Relaxed point defects in HfSn2O6 (Pmma)

Each is one defect in a periodic cell, named by the atoms that it adds and removes. Nearby atoms may have rearranged, and its site needn't be the most stable one. Unless it was free, the lattice is the bulk crystal's, which may come from another functional.

One interstitial Hf atom (Hf17O96Sn32, charge +4), loosely relaxed in r2SCAN:
145
Lattice="6.7727 -6.4135 0 6.7727 6.4135 0 0 0 20.3146" pbc="T T T"
O 5.201 -3.235 0.372
O 5.199 0.029 0.372
O 11.949 0.051 0.401
O 5.178 3.156 0.401
Hf 8.789 -3.285 1.535
Hf 5.102 -1.603 1.495
Hf 8.79 0.078 1.535
O 7.343 -4.767 1.634
O 7.343 1.558 1.633
Hf 5.249 4.81 1.623
Hf 5.31 -4.793 1.687
O 7.325 -1.603 1.702
O 9.955 -1.604 1.713
Hf 1.799 -0.001 1.681
Hf 5.31 1.587 1.686
Hf 8.571 3.207 1.681
O 7.29 4.811 1.66
O 3.134 -1.604 1.766
O 3.217 1.53 1.781
O 9.99 1.678 1.782
O 12.082 0.007 2.989
O 5.31 3.199 2.989
O 5.462 -3.034 3.102
O 5.463 -0.174 3.104
O 8.409 -3.208 3.692
Hf 7.258 -1.601 3.735
O 8.411 0.002 3.691
O 1.651 0.033 3.782
O 8.422 3.174 3.782
O 10.664 -1.604 4.788
O 3.689 -1.604 4.986
Sn 11.998 0.027 4.997
O 10.531 1.527 4.963
O 3.758 1.68 4.962
Sn 5.226 3.179 4.997
Sn 8.459 -4.756 5.083
Sn 8.459 1.549 5.083
Sn 8.454 4.81 5.094
O 6.39 -4.74 5.209
Sn 4.927 -3.229 5.164
Sn 4.926 0.022 5.164
O 6.391 1.533 5.208
O 6.441 4.81 5.197
O 6.215 -1.604 5.393
O 1.718 0.04 6.393
O 8.49 3.167 6.393
O 8.475 -3.199 6.488
Sn 9.685 -1.604 6.461
O 8.475 -0.009 6.487
O 11.474 -0.158 7.077
O 4.702 3.364 7.077
O 4.833 -3.24 7.187
O 4.833 0.033 7.187
O 6.923 -4.892 8.361
O 6.968 -1.603 8.432
O 6.923 1.685 8.36
O 7.057 4.81 8.351
O 2.87 -1.603 8.478
Sn 4.902 -1.603 8.507
O 9.597 -1.604 8.48
Sn 1.587 0.002 8.462
O 2.812 1.647 8.531
Sn 4.852 1.621 8.485
O 9.585 1.56 8.53
Sn 11.625 1.586 8.485
Sn 8.36 3.205 8.462
Sn 8.146 -3.278 8.585
Sn 8.146 0.071 8.585
Sn 5.079 4.81 8.624
O 4.991 -3.225 9.764
O 4.991 0.018 9.765
O 11.729 0.015 9.773
O 4.956 3.191 9.773
O 1.559 0.003 10.508
O 8.332 3.204 10.508
O 8.312 -3.203 10.568
O 8.311 -0.004 10.568
O 6.3 -4.819 11.818
Sn 4.988 -3.209 11.845
O 3.676 -1.603 11.79
O 6.302 -1.603 11.819
O 10.438 -1.603 11.795
Sn 4.988 0.003 11.845
O 3.668 1.606 11.808
O 6.3 1.612 11.818
O 10.441 1.601 11.807
O 6.288 4.81 11.762
Sn 8.374 4.81 11.829
Sn 8.37 -4.829 11.868
Sn 8.366 -1.603 11.903
Sn 11.754 0.004 11.877
Sn 8.37 1.622 11.868
Sn 4.981 3.203 11.877
O 1.621 -0.017 13.143
O 8.394 3.223 13.143
O 8.41 -3.22 13.157
O 8.411 0.014 13.157
O 5.055 -3.215 13.887
O 5.055 0.009 13.887
O 11.82 -0.007 13.908
O 5.048 3.214 13.908
O 7.144 -4.817 15.232
Sn 8.462 -3.212 15.211
O 3.01 -1.603 15.188
Sn 5.077 -1.603 15.17
O 7.146 -1.603 15.215
O 9.777 -1.604 15.21
Sn 11.845 -1.603 15.221
Sn 1.69 -0.007 15.212
Sn 8.462 0.005 15.212
O 3.007 1.597 15.207
Sn 5.075 1.603 15.201
O 7.144 1.61 15.232
O 9.779 1.61 15.207
Sn 11.848 1.604 15.201
Sn 8.462 3.214 15.212
O 7.14 4.81 15.231
O 5.099 -3.196 16.514
O 5.099 -0.011 16.514
O 11.869 0.003 16.535
O 5.097 3.204 16.535
O 8.52 -3.215 17.265
O 1.755 -0.027 17.283
O 8.521 0.008 17.265
O 8.527 3.234 17.282
Hf 5.167 -3.212 18.542
Hf 8.552 -1.603 18.518
Hf 5.166 0.006 18.542
Hf 1.777 1.578 18.544
Hf 8.55 1.629 18.543
O 6.481 -4.81 18.609
Hf 1.776 -1.603 18.615
O 6.484 -1.603 18.634
O 10.621 -1.604 18.642
Hf 11.932 0.006 18.576
O 3.846 1.597 18.612
O 6.482 1.602 18.61
O 10.619 1.61 18.613
Hf 5.161 3.201 18.575
O 3.855 -1.604 18.682
O 6.472 4.811 18.672
O 8.602 -3.207 19.888
O 1.806 0.015 19.944
O 8.604 0 19.888
O 8.578 3.192 19.944

One interstitial Sn atom (Hf16O96Sn33, charge +4), loosely relaxed in r2SCAN:
145
Lattice="6.7727 -6.4135 0 6.7727 6.4135 0 0 0 20.3146" pbc="T T T"
Sn 10.174 -1.602 0.01
O 5.022 -3.173 0.389
O 11.671 -0.214 0.43
O 5.022 -0.032 0.389
O 4.898 3.422 0.429
O 7.054 -4.868 1.577
O 9.679 1.536 1.634
Hf 4.958 1.605 1.644
Hf 11.731 1.603 1.645
O 2.906 1.673 1.635
O 7.054 1.662 1.577
O 2.969 -1.603 1.73
O 7.084 -1.602 1.688
Hf 1.702 0.002 1.695
Hf 8.474 3.206 1.695
O 7.139 4.811 1.741
Hf 8.236 -3.27 1.844
Hf 5.006 -1.603 1.767
Hf 8.236 0.064 1.844
O 9.736 -1.603 1.935
Hf 5.266 4.811 2.311
O 5.028 -3.268 3.002
O 5.027 0.063 3.001
O 11.778 0.179 3.111
O 5.006 3.029 3.111
O 1.638 0.038 3.748
O 8.411 3.171 3.748
O 8.349 -3.233 3.807
O 8.349 0.028 3.807
O 6.255 4.811 4.716
O 3.698 -1.603 5.005
O 6.333 -1.602 5.015
O 10.469 -1.603 4.984
O 6.324 -4.801 5.134
Sn 5.012 -3.202 5.112
Sn 5.012 -0.003 5.111
O 3.669 1.577 5.141
O 6.324 1.595 5.134
O 10.442 1.632 5.142
Sn 8.394 4.811 5.054
Sn 8.38 -4.835 5.182
Sn 8.391 -1.603 5.161
Sn 11.753 0.046 5.192
Sn 8.38 1.63 5.182
Sn 4.98 3.163 5.192
O 8.431 -3.201 6.419
O 1.559 -0.059 6.398
O 8.431 -0.004 6.419
O 8.33 3.267 6.398
O 5.053 -3.19 7.155
O 5.052 -0.014 7.155
O 11.835 -0.032 7.189
O 5.062 3.24 7.189
O 2.982 -1.603 8.447
O 2.983 1.593 8.411
O 9.756 1.615 8.411
O 7.128 -4.812 8.456
Sn 8.445 -3.21 8.488
Sn 5.054 -1.602 8.486
O 7.134 -1.602 8.484
O 9.759 -1.603 8.472
Sn 11.823 -1.602 8.548
Sn 1.666 -0.008 8.486
Sn 8.445 0.005 8.488
Sn 5.054 1.589 8.476
O 7.127 1.607 8.457
Sn 11.827 1.619 8.476
Sn 8.439 3.217 8.486
O 7.117 4.811 8.525
O 5.057 -3.207 9.781
O 5.057 0.002 9.781
O 11.819 0.028 9.788
O 5.046 3.18 9.788
O 8.504 -3.232 10.533
O 1.721 0.003 10.542
O 8.504 0.028 10.533
O 8.494 3.206 10.542
Sn 5.111 -3.197 11.836
Sn 1.724 -1.602 11.836
O 6.433 -1.603 11.8
Sn 8.5 -1.602 11.775
Sn 5.111 -0.008 11.836
Sn 11.878 0.005 11.834
Sn 1.724 1.59 11.845
Sn 8.497 1.619 11.845
Sn 5.105 3.203 11.834
O 6.417 4.811 11.837
O 6.423 -4.807 11.866
O 3.796 -1.602 11.877
O 10.565 -1.602 11.851
O 3.795 1.594 11.91
O 6.423 1.601 11.865
O 10.568 1.615 11.91
O 8.493 -3.174 13.131
O 8.493 -0.031 13.131
O 1.729 -0.014 13.167
O 8.502 3.223 13.167
O 5.218 -3.149 13.922
O 5.219 -0.056 13.922
O 11.901 -0.005 13.904
O 5.128 3.213 13.904
Sn 5.179 -4.784 15.14
Sn 8.576 -3.246 15.129
Sn 8.575 0.042 15.129
Sn 5.179 1.579 15.14
O 7.236 -4.817 15.189
Sn 1.778 -0.002 15.208
O 3.117 1.582 15.182
O 7.236 1.613 15.189
O 9.889 1.627 15.183
Sn 8.551 3.21 15.208
Sn 5.169 4.811 15.163
O 3.09 -1.602 15.317
Sn 5.166 -1.603 15.264
O 9.864 -1.602 15.336
O 7.229 4.811 15.307
O 7.297 -1.603 15.576
O 11.987 0.027 16.516
O 5.213 3.181 16.516
O 5.149 -3.243 16.572
O 5.149 0.038 16.572
O 8.553 -3.376 17.213
O 8.552 0.171 17.213
O 1.763 0.065 17.319
O 8.536 3.143 17.32
Hf 8.305 -1.602 18.036
O 10.606 -1.601 18.397
Hf 12.105 0.064 18.48
Hf 5.331 3.145 18.48
Hf 5.089 -3.207 18.624
Hf 1.787 -1.603 18.551
O 3.821 -1.603 18.591
O 6.424 -1.602 18.582
Hf 5.089 0.002 18.624
O 6.484 4.81 18.634
O 6.511 -4.748 18.746
O 6.511 1.543 18.745
O 10.658 1.533 18.686
Hf 1.834 1.606 18.673
Hf 8.608 1.603 18.674
O 3.885 1.674 18.687
O 8.668 -2.988 19.895
O 8.668 -0.218 19.895
O 1.768 -0.031 19.93
O 8.54 3.239 19.93

One interstitial Sn atom (Hf16O96Sn33, charge +2), loosely relaxed in r2SCAN:
145
Lattice="6.7727 -6.4135 0 6.7727 6.4135 0 0 0 20.3146" pbc="T T T"
O 5.086 -3.199 0.368
O 5.087 -0.008 0.367
O 11.862 0.032 0.351
O 5.089 3.175 0.35
O 9.805 -1.603 1.648
Hf 5.091 4.81 1.574
Hf 5.088 -4.78 1.658
O 7.163 -4.802 1.692
Hf 8.48 -3.202 1.658
O 3.018 -1.603 1.704
Hf 5.089 -1.604 1.693
O 7.166 -1.604 1.697
Hf 1.698 -0.002 1.666
Hf 8.48 -0.005 1.658
O 3.021 1.6 1.696
Hf 5.088 1.573 1.657
O 7.163 1.595 1.692
O 9.793 1.607 1.697
Hf 8.471 3.209 1.666
O 7.157 4.81 1.654
O 5.116 -3.199 3.009
O 5.115 -0.007 3.009
O 11.878 -0.036 2.953
O 5.104 3.242 2.952
O 8.561 -3.166 3.769
O 1.663 -0.006 3.767
O 8.562 -0.042 3.769
O 8.434 3.213 3.767
Sn 12.007 0.105 4.914
O 3.819 1.586 4.945
O 10.591 1.621 4.943
Sn 5.235 3.102 4.913
O 6.494 -4.722 5.014
O 6.494 1.515 5.012
Sn 5.096 -3.187 5.064
Sn 1.732 -1.604 5.079
O 3.781 -1.603 5.054
O 6.407 -1.603 5.125
Sn 8.44 -1.604 5.083
Sn 5.096 -0.019 5.064
Sn 1.778 1.618 5.057
Sn 8.551 1.589 5.057
O 6.41 4.81 5.145
O 10.616 -1.604 5.33
O 8.548 -3.19 6.429
O 1.77 0.018 6.387
O 8.551 -0.018 6.429
O 8.543 3.188 6.387
O 11.835 0.246 6.952
O 5.065 2.962 6.952
O 5.046 -3.203 7.135
O 5.048 -0.004 7.134
Sn 11.118 -1.603 7.336
O 7.127 -4.879 8.423
O 7.059 -1.603 8.428
Sn 1.817 0.032 8.441
O 7.127 1.672 8.423
Sn 8.591 3.175 8.441
O 7.357 4.81 8.413
Sn 5.062 -4.773 8.455
Sn 8.306 -3.237 8.493
O 3.066 -1.603 8.487
Sn 5.061 -1.603 8.459
Sn 8.307 0.031 8.493
O 9.774 1.531 8.502
Sn 5.063 1.567 8.454
O 3.001 1.675 8.5
O 9.552 -1.603 8.553
Sn 5.739 4.81 9.558
O 5.081 -3.201 9.779
O 5.082 -0.005 9.779
O 11.863 0.263 9.962
O 5.089 2.944 9.962
O 8.369 -3.228 10.547
O 1.616 -0.005 10.516
O 8.368 0.021 10.547
O 8.389 3.212 10.516
O 6.301 4.81 11.581
Sn 5.057 -3.189 11.85
Sn 1.712 -1.603 11.845
O 3.745 -1.603 11.817
Sn 8.419 -1.603 11.848
O 10.516 -1.603 11.767
Sn 5.057 -0.017 11.849
Sn 8.377 -4.826 11.878
O 6.367 -1.603 11.86
O 3.662 1.52 11.91
Sn 8.377 1.619 11.877
O 10.435 1.686 11.91
O 6.333 -4.792 11.977
Sn 11.699 0.104 11.995
O 6.333 1.586 11.976
Sn 4.927 3.103 11.995
O 8.491 -3.198 13.153
O 1.573 -0.04 13.151
O 8.491 -0.008 13.153
O 8.345 3.247 13.151
O 5.042 -3.198 13.906
O 5.043 -0.009 13.906
O 11.829 -0.028 13.963
O 5.056 3.235 13.963
Sn 5.059 -4.784 15.234
O 7.126 -4.807 15.207
Sn 8.45 -3.207 15.226
O 2.979 -1.603 15.184
Sn 5.055 -1.603 15.209
O 7.132 -1.604 15.2
O 9.771 -1.604 15.227
Sn 1.666 -0.004 15.23
Sn 8.45 0 15.226
O 2.99 1.594 15.186
Sn 5.059 1.577 15.233
O 7.126 1.6 15.207
O 9.762 1.613 15.186
Sn 8.439 3.21 15.23
Sn 11.825 -1.604 15.306
O 7.111 4.81 15.254
O 5.058 -3.191 16.534
O 5.058 -0.015 16.534
O 11.827 0.029 16.543
O 5.053 3.177 16.543
O 8.468 -3.208 17.273
O 1.692 -0.001 17.276
O 8.468 0 17.273
O 8.465 3.206 17.276
O 6.397 -4.804 18.598
Hf 5.081 -3.203 18.603
Hf 1.694 -1.604 18.597
O 3.762 -1.604 18.612
O 6.398 -1.604 18.604
Hf 8.47 -1.604 18.59
O 10.542 -1.604 18.61
Hf 5.081 -0.004 18.603
Hf 11.854 0.011 18.603
Hf 1.696 1.602 18.594
O 3.762 1.596 18.609
O 6.397 1.597 18.598
Hf 8.468 1.604 18.594
O 10.535 1.609 18.61
Hf 5.081 3.196 18.602
O 6.39 4.81 18.602
O 8.474 -3.207 19.915
O 1.692 0.001 19.917
O 8.473 -0.001 19.915
O 8.465 3.205 19.917

One interstitial Sn atom (Hf16O96Sn33, charge +3, atomic moments summing to 0.9 μB), loosely relaxed in r2SCAN:
145
Lattice="6.7727 -6.4135 0 6.7727 6.4135 0 0 0 20.3146" pbc="T T T"
O 5.155 -3.176 0.383
O 5.155 -0.031 0.384
O 11.903 -0.003 0.375
O 5.13 3.21 0.375
Hf 5.162 -4.789 1.641
Hf 8.55 -3.216 1.603
Hf 8.55 0.009 1.603
Hf 5.162 1.583 1.641
Hf 5.163 4.81 1.648
O 7.229 -4.804 1.666
O 3.087 -1.603 1.73
Hf 5.156 -1.603 1.712
O 9.864 -1.603 1.729
Hf 1.768 0 1.664
O 3.091 1.604 1.687
O 7.229 1.597 1.665
O 9.863 1.603 1.688
Hf 8.541 3.207 1.664
O 7.228 4.81 1.704
O 7.239 -1.604 1.772
O 5.172 -3.229 3.039
O 5.173 0.023 3.039
O 11.995 0.016 2.989
O 5.222 3.191 2.989
O 8.532 -3.26 3.744
O 8.531 0.053 3.744
O 1.754 0.024 3.778
O 8.527 3.183 3.778
Sn 8.376 -1.604 4.83
O 10.654 -1.604 4.976
Sn 12.118 0.072 4.971
Sn 5.345 3.135 4.971
Sn 5.112 -3.205 5.075
Sn 1.798 -1.603 5.06
O 3.826 -1.603 5.05
O 6.416 -1.604 5.145
Sn 5.112 -0.002 5.075
Sn 1.853 1.614 5.093
Sn 8.626 1.593 5.092
O 10.667 1.556 5.075
O 3.895 1.651 5.076
O 6.517 4.81 5.1
O 6.557 -4.718 5.2
O 6.557 1.512 5.202
O 8.766 -3.011 6.45
O 8.766 -0.196 6.449
O 1.811 0.014 6.392
O 8.584 3.193 6.392
Sn 10.433 -1.602 6.971
O 5.028 -3.201 7.137
O 11.786 -0.074 7.093
O 5.03 -0.005 7.137
O 5.012 3.282 7.094
O 7.079 -4.873 8.363
O 7.07 -1.604 8.426
Sn 1.763 0.026 8.441
Sn 5.008 1.607 8.403
Sn 11.781 1.6 8.403
O 7.079 1.666 8.363
Sn 8.536 3.181 8.44
O 7.247 4.81 8.35
O 3.009 -1.603 8.497
Sn 5.029 -1.603 8.481
O 9.722 1.528 8.452
O 2.95 1.679 8.451
Sn 8.278 -3.247 8.587
Sn 8.277 0.041 8.588
O 9.659 -1.603 8.77
Sn 5.627 4.809 9.431
O 5.041 -3.233 9.755
O 5.041 0.026 9.755
O 11.717 0.176 9.878
O 4.944 3.029 9.879
O 1.557 0.005 10.497
O 8.33 3.202 10.498
O 8.314 -3.234 10.596
O 8.313 0.027 10.596
O 6.227 4.81 11.503
Sn 4.996 -3.196 11.841
O 3.681 -1.603 11.784
O 6.306 -1.604 11.815
O 10.442 -1.604 11.817
Sn 4.996 -0.012 11.841
Sn 8.411 4.81 11.817
O 6.27 -4.816 11.893
Sn 8.322 -4.84 11.904
Sn 8.356 -1.604 11.904
O 3.614 1.536 11.888
O 6.27 1.609 11.894
Sn 8.322 1.633 11.905
O 10.386 1.67 11.887
Sn 11.653 0.079 11.976
Sn 4.88 3.127 11.976
O 1.517 -0.056 13.145
O 8.289 3.263 13.145
O 8.409 -3.213 13.172
O 8.409 0.006 13.172
O 5.035 -3.2 13.896
O 5.036 -0.007 13.896
O 11.823 -0.03 13.953
O 5.051 3.236 13.954
O 7.111 -4.814 15.215
Sn 8.433 -3.212 15.233
O 2.967 -1.604 15.172
Sn 5.042 -1.604 15.21
O 7.118 -1.604 15.227
O 9.751 -1.604 15.212
Sn 1.65 -0.008 15.229
Sn 8.433 0.005 15.233
O 2.974 1.589 15.159
Sn 5.042 1.582 15.231
O 7.111 1.607 15.215
O 9.746 1.617 15.158
Sn 11.815 1.624 15.231
Sn 8.423 3.214 15.229
Sn 11.808 -1.604 15.308
O 7.098 4.81 15.278
O 5.046 -3.197 16.535
O 5.046 -0.01 16.535
O 11.807 0.03 16.551
O 5.035 3.176 16.551
O 8.485 -3.227 17.271
O 1.711 0.004 17.278
O 8.485 0.02 17.271
O 8.484 3.202 17.278
Hf 8.487 -1.603 18.546
O 6.414 -4.806 18.616
Hf 5.098 -3.2 18.604
Hf 1.712 -1.603 18.592
O 3.781 -1.603 18.628
O 6.419 -1.603 18.583
O 10.555 -1.604 18.608
Hf 5.098 -0.006 18.604
Hf 11.869 0.005 18.613
Hf 1.713 1.591 18.594
O 3.782 1.597 18.649
O 6.414 1.6 18.616
Hf 8.486 1.615 18.594
O 10.555 1.61 18.649
Hf 5.096 3.202 18.613
O 6.41 4.81 18.596
O 8.499 -3.188 19.901
O 1.724 -0.007 19.924
O 8.499 -0.019 19.901
O 8.497 3.214 19.924

O in place of one Hf atom (Hf15O97Sn32, charge -2), loosely relaxed in r2SCAN:
144
Lattice="6.7727 -6.4135 0 6.7727 6.4135 0 0 0 20.3146" pbc="T T T"
O 5.093 -3.19 0.414
O 5.115 -0.013 0.402
O 11.788 -0.027 0.416
O 5.077 3.234 0.406
Hf 8.454 0 1.645
Hf 8.452 3.219 1.633
Hf 8.455 -3.182 1.667
Hf 5.076 -1.585 1.721
Hf 11.821 -1.605 1.731
O 2.977 -1.549 1.653
O 2.985 1.589 1.686
Hf 5.062 1.609 1.664
O 7.134 1.62 1.715
O 9.771 1.623 1.737
Hf 11.83 1.603 1.693
O 7.121 -4.789 1.77
O 7.116 -1.558 1.841
Hf 1.647 0.035 1.774
O 7.135 4.817 1.753
O 9.784 -1.565 1.859
O 5.028 -3.204 3.046
O 5.022 0.029 3.047
O 5.056 3.182 3.049
O 11.868 0.023 3.054
O 8.463 -3.202 3.83
O 1.673 0.02 3.816
O 8.455 0.031 3.789
O 8.467 3.23 3.775
O 6.385 -4.799 5.131
Sn 8.449 -4.782 5.137
Sn 5.065 -3.199 5.086
O 3.744 -1.592 5.121
O 6.377 -1.593 5.104
Sn 8.452 -1.58 5.081
O 10.528 -1.591 5.121
Sn 5.067 0.011 5.087
Sn 11.842 0.01 5.092
O 3.744 1.608 5.148
O 6.383 1.614 5.119
Sn 8.452 1.618 5.077
O 10.524 1.612 5.132
Sn 5.063 3.211 5.087
O 6.385 4.815 5.108
Sn 8.448 4.81 5.105
O 8.451 -3.175 6.437
O 1.675 0.003 6.423
O 8.451 0.013 6.415
O 8.451 3.208 6.416
O 5.079 -3.2 7.157
O 5.082 0.003 7.157
O 11.857 0.004 7.159
O 5.082 3.213 7.157
Sn 5.083 -4.806 8.465
O 7.153 -4.807 8.474
Sn 8.468 -3.2 8.478
O 3.011 -1.603 8.457
Sn 5.082 -1.6 8.466
O 7.149 -1.598 8.482
O 9.787 -1.598 8.469
Sn 1.695 0.001 8.473
Sn 8.468 0.001 8.466
O 3.011 1.606 8.461
Sn 5.081 1.606 8.463
O 7.151 1.605 8.476
O 9.786 1.605 8.465
Sn 8.467 3.207 8.468
Sn 5.082 4.814 8.467
O 7.152 4.81 8.47
O 5.084 -3.205 9.771
O 5.077 0.002 9.769
O 11.86 0.002 9.771
O 5.082 3.208 9.769
O 8.486 -3.204 10.528
O 1.713 -0.005 10.522
O 8.486 -0.007 10.522
O 8.485 3.203 10.517
O 6.417 -4.814 11.799
Sn 5.1 -3.211 11.841
Sn 1.715 -1.614 11.842
O 3.785 -1.611 11.81
O 6.415 -1.606 11.806
O 10.557 -1.605 11.814
Sn 5.095 -0.003 11.837
Sn 11.871 -0.003 11.841
Sn 1.716 1.602 11.843
O 3.783 1.601 11.803
O 6.413 1.599 11.795
Sn 8.488 1.596 11.833
O 10.559 1.601 11.808
Sn 5.097 3.203 11.837
O 6.415 4.807 11.801
Sn 8.488 -1.604 11.856
O 8.484 -3.213 13.136
O 1.716 -0.007 13.118
O 8.491 0.008 13.135
O 8.484 3.188 13.121
O 5.124 -3.228 13.885
O 5.103 -0.004 13.874
O 11.882 -0.001 13.883
O 5.103 3.19 13.873
O 7.171 -4.834 15.138
O 3.062 -1.648 15.078
O 7.166 -1.585 15.1
O 9.826 -1.592 15.114
O 3.042 1.593 15.121
O 7.164 4.777 15.087
Sn 5.12 -4.822 15.219
Sn 8.488 -3.221 15.226
Sn 5.118 -1.618 15.197
Sn 1.73 -0.014 15.189
Sn 8.497 -0.009 15.226
Sn 5.097 1.59 15.203
O 7.171 1.594 15.172
O 9.821 1.6 15.17
Sn 8.492 3.198 15.205
Sn 5.112 4.797 15.194
O 5.139 -3.221 16.544
O 5.093 -0.021 16.507
O 11.887 -0.014 16.528
O 5.098 3.194 16.505
O 1.757 -0.256 17.125
O 8.446 -3.06 17.169
O 8.5 3.182 17.25
O 8.524 0.028 17.26
Hf 8.458 -1.729 18.546
Hf 1.674 -1.565 18.478
Hf 5.131 -3.159 18.645
O 6.394 -1.59 18.598
O 10.552 -1.634 18.595
Hf 11.823 -0.107 18.618
Hf 5.035 0.038 18.601
O 6.45 1.587 18.602
Hf 8.506 1.579 18.603
O 10.646 1.606 18.583
Hf 5.015 3.122 18.604
O 6.389 4.77 18.585
O 3.782 -1.649 18.683
O 3.85 1.571 18.664
O 6.475 -4.959 18.871
O 7.877 -5.113 19.301
O 8.522 0.045 19.939
O 8.487 3.2 19.919
O 1.318 -0.003 19.951
O 8.468 -2.855 20.116

O in place of one Hf atom (Hf15O97Sn32, charge -4), loosely relaxed in r2SCAN:
144
Lattice="6.7727 -6.4135 0 6.7727 6.4135 0 0 0 20.3146" pbc="T T T"
O 5.119 -3.2 0.424
O 5.122 -0.019 0.426
O 5.093 3.239 0.432
O 11.901 -0.007 0.451
Hf 8.469 -3.192 1.643
Hf 8.453 0.006 1.633
Hf 8.459 3.238 1.615
Hf 5.084 -1.598 1.705
Hf 11.842 -1.602 1.733
Hf 5.076 1.606 1.658
Hf 11.839 1.612 1.695
O 7.144 -4.804 1.817
O 7.138 -1.578 1.847
O 9.792 -1.563 1.841
Hf 1.665 0.031 1.841
O 3.006 1.588 1.763
O 7.142 1.622 1.768
O 9.782 1.617 1.759
O 3.021 -1.603 1.852
O 7.124 4.793 1.922
O 5.081 -3.214 3.071
O 5.065 0.024 3.063
O 11.854 0.029 3.081
O 5.045 3.181 3.068
O 8.468 0.016 3.809
O 8.485 3.203 3.822
O 8.484 -3.213 3.852
O 1.711 0.007 3.892
Sn 5.085 -3.206 5.088
O 6.397 -1.598 5.147
Sn 8.471 -1.59 5.078
Sn 5.082 0.005 5.083
Sn 11.858 0.005 5.097
Sn 8.471 1.605 5.082
Sn 5.079 3.206 5.085
O 6.401 4.809 5.149
Sn 8.471 4.787 5.12
O 6.405 -4.807 5.171
Sn 8.472 -4.785 5.153
O 3.767 -1.602 5.165
O 10.543 -1.596 5.156
O 3.764 1.604 5.185
O 6.398 1.607 5.157
O 10.542 1.606 5.169
O 1.687 -0.005 6.45
O 8.466 0.004 6.428
O 8.463 3.195 6.441
O 8.465 -3.178 6.454
O 5.087 -3.204 7.167
O 5.085 0.003 7.164
O 11.862 0.004 7.172
O 5.084 3.215 7.165
Sn 5.082 -4.805 8.472
O 7.15 -4.804 8.485
Sn 8.467 -3.198 8.479
O 3.011 -1.605 8.472
Sn 5.079 -1.6 8.463
O 7.146 -1.596 8.485
O 9.786 -1.595 8.481
Sn 11.853 -1.598 8.471
Sn 1.694 0.001 8.477
Sn 8.466 0.003 8.467
O 3.01 1.609 8.473
Sn 5.077 1.61 8.46
O 7.146 1.605 8.483
O 9.786 1.604 8.478
Sn 8.466 3.206 8.473
O 7.148 4.809 8.482
O 5.071 -3.2 9.771
O 5.066 0.004 9.762
O 11.849 0.004 9.775
O 5.07 3.21 9.769
O 8.471 -3.188 10.517
O 1.702 -0.004 10.514
O 8.466 0.002 10.516
O 8.47 3.205 10.514
O 6.394 -4.807 11.755
Sn 8.459 -4.796 11.825
Sn 5.077 -3.208 11.842
O 3.757 -1.603 11.792
O 6.388 -1.597 11.776
O 10.531 -1.596 11.796
Sn 5.073 0.005 11.825
Sn 11.852 0.005 11.849
O 3.753 1.609 11.781
O 6.386 1.606 11.765
Sn 8.457 1.601 11.84
O 10.531 1.604 11.788
Sn 5.075 3.211 11.84
O 6.391 4.811 11.775
Sn 8.46 4.798 11.844
Sn 8.459 -1.589 11.859
O 8.442 -3.203 13.109
O 1.652 0.009 13.082
O 8.438 0.018 13.125
O 8.437 3.19 13.112
O 5.094 0.02 13.844
O 5.121 -3.229 13.857
O 11.888 0.019 13.871
O 5.092 3.208 13.858
O 3.023 -1.631 14.93
O 9.798 -1.566 15.007
O 3.016 1.61 15.014
O 7.152 -4.798 15.115
O 7.131 -1.582 15.086
Sn 1.696 0.003 15.14
O 9.795 1.599 15.115
O 7.132 4.781 15.077
Sn 8.478 -3.2 15.214
Sn 5.065 -1.594 15.164
Sn 11.847 -1.599 15.21
Sn 8.465 0 15.246
Sn 5.065 1.608 15.2
O 7.144 1.613 15.151
Sn 8.481 3.213 15.229
Sn 5.1 -4.809 15.255
O 4.974 -3.156 16.464
O 5.071 -0.001 16.47
O 11.863 -0.021 16.506
O 5.017 3.198 16.479
O 1.857 -0.224 17.035
O 8.604 -2.987 17.136
O 8.547 3.186 17.244
O 8.493 0.035 17.253
O 6.293 -4.693 18.251
Hf 1.681 -1.462 18.468
O 6.409 4.657 18.478
Hf 5.107 -3.207 18.588
Hf 8.507 -1.722 18.568
O 3.772 -1.588 18.62
O 6.412 -1.599 18.591
Hf 5.047 0.034 18.591
O 6.431 1.615 18.592
Hf 8.513 1.602 18.608
Hf 4.947 3.177 18.598
O 10.6 -1.53 18.659
Hf 12.158 0.031 18.659
O 3.848 1.563 18.69
O 10.568 1.567 18.727
O 0.826 0.388 19.412
O 8.444 0.026 19.962
O 8.478 3.18 19.951
O 8.495 -2.976 20.085
O 1.766 -0.495 20.244
